Relaxed structures from a DFT study of gaseous XeF3; name: xenon trifluoride

They can include metastable forms and fragments. An ion may have rearranged or come apart. Learned potentials proposed many of the starting structures.

The neutral form of XeF3 (3 F and 1 Xe atoms, doublet), relaxed in ωB97X-D3(BJ):
4
pbc="F F F"
Xe 0.09 -0.366 -0.434
F 1.925 -0.627 0.179
F -1.744 -0.117 -1.059
F -0.271 1.111 1.313

The cation of XeF3 (3 F and 1 Xe atoms, charge +1, singlet), relaxed in ωB97X-D3(BJ):
4
pbc="F F F"
Xe -0.013 -0.533 -0.187
F 1.733 -0.583 0.481
F -1.748 -0.076 -0.713
F 0.029 1.192 0.42

The anion of XeF3 (3 F and 1 Xe atoms, charge -1, singlet), relaxed in ωB97X-D3(BJ):
4
pbc="F F F"
Xe 0.238 -0.311 -0.309
F 2.181 -0.989 -0.117
F -1.628 0.049 -0.915
F -0.791 1.251 1.341
